Relaxed surfaces of AgCu9 (C2/m)

Miller indices refer to the conventional cell with roughly a = 8.5 Å, b = 2.6 Å, c = 11.2 Å, beta = 102.0°. A slab's termination, or an adsorbate's site, needn't be the most stable one. Unless it was free, the lattice is the bulk crystal's, which may come from another functional.

A (20-1) slab with NH3 added as an adsorbate (Ag9Cu81H3N), relaxed in r2SCAN with the first 45 atoms held:
94
Lattice="7.8014 0 0 1.3002 11.1093 0 0 0 24.9822" pbc="T T F"
Cu 2.6 1.673 5.936
Cu 5.201 1.673 5.936
Cu 7.801 1.673 5.936
Cu 2.6 10.585 6.043
Cu 5.201 10.585 6.043
Cu 7.801 10.585 6.043
Cu 1.3 4.016 6.07
Cu 3.901 4.016 6.07
Cu 6.501 4.016 6.07
Cu 2.6 6.206 6.132
Cu 5.201 6.206 6.132
Cu 7.801 6.206 6.132
Cu 1.3 8.391 6.104
Cu 3.901 8.391 6.104
Cu 6.501 8.391 6.104
Cu 2.6 0.083 8.066
Cu 5.201 0.083 8.066
Cu 7.801 0.083 8.066
Ag 1.3 2.429 8.116
Ag 3.901 2.429 8.116
Ag 6.501 2.429 8.116
Cu 2.6 9.06 8.117
Cu 5.201 9.06 8.117
Cu 7.801 9.06 8.117
Cu 2.6 4.774 8.168
Cu 5.201 4.774 8.168
Cu 7.801 4.774 8.168
Cu 1.3 6.913 8.161
Cu 3.901 6.913 8.161
Cu 6.501 6.913 8.161
Cu 1.3 0.789 10.126
Cu 3.901 0.789 10.126
Cu 6.501 0.789 10.126
Cu 2.6 7.578 10.205
Cu 5.201 7.578 10.205
Cu 7.801 7.578 10.205
Cu 1.3 9.735 10.16
Cu 3.901 9.735 10.16
Cu 6.501 9.735 10.16
Cu 2.6 3.257 10.283
Cu 5.201 3.257 10.283
Cu 7.801 3.257 10.283
Cu 1.3 5.42 10.25
Cu 3.901 5.42 10.25
Cu 6.501 5.42 10.25
Cu 1.3 8.249 12.245
Cu 3.9 8.25 12.245
Cu 6.501 8.25 12.247
Cu 2.6 10.39 12.244
Cu 5.2 10.389 12.245
Cu 7.801 10.389 12.241
Ag 2.601 1.624 12.307
Ag 5.197 1.625 12.307
Ag 7.806 1.625 12.308
Cu 1.305 3.968 12.341
Cu 3.897 3.968 12.341
Cu 6.502 3.966 12.337
Cu 2.601 6.095 12.296
Cu 5.2 6.099 12.288
Cu 7.802 6.099 12.288
Cu 1.302 6.767 14.307
Cu 3.902 6.769 14.308
Cu 6.503 6.766 14.312
Cu 2.601 8.948 14.289
Cu 5.204 8.948 14.291
Cu 7.804 8.947 14.291
Cu 2.601 0.029 14.357
Cu 5.207 0.029 14.357
Cu 7.799 0.028 14.358
Cu 2.603 4.564 14.407
Cu 5.206 4.58 14.364
Cu 7.801 4.578 14.365
Cu 1.33 2.401 14.529
Cu 3.878 2.4 14.527
Cu 6.505 2.371 14.475
Cu 2.601 7.438 16.329
Cu 7.802 7.45 16.334
Cu 5.207 7.451 16.334
Cu 1.299 9.558 16.332
Cu 3.9 9.553 16.33
Cu 6.509 9.562 16.331
Cu 5.236 3.189 16.439
Cu 7.777 3.188 16.444
Cu 1.276 5.33 16.352
Cu 3.932 5.333 16.351
Cu 6.504 5.323 16.38
Ag 1.298 0.771 16.612
Ag 3.906 0.769 16.608
Ag 6.503 0.807 16.645
Cu 2.607 3.201 16.629
N 2.64 3.341 18.725
H 2.61 4.312 19.018
H 1.84 2.867 19.132
H 3.481 2.925 19.11
